Relaxed crystal structures

Cu3MgFe2O8 (C2/m), relaxed in r2SCAN+U:
{"group": "C2/m", "cell": {"a": 14.505, "b": 2.811, "c": 14.151, "beta": 134.75}, "sites": [["Mg", "2a", 0, 0, 0], ["Fe", "4i", 0.7691, 0, 0.1961], ["Cu", "2d", 0, 0.5, 0.5], ["Cu", "4i", 0.8872, 0, 0.0978], ["O", "4i", 0.5812, 0, 0.9689], ["O", "4i", 0.1831, 0, 0.1914], ["O", "4i", 0.3387, 0, 0.1523], ["O", "4i", 1.071, 0, 0.6167]]}
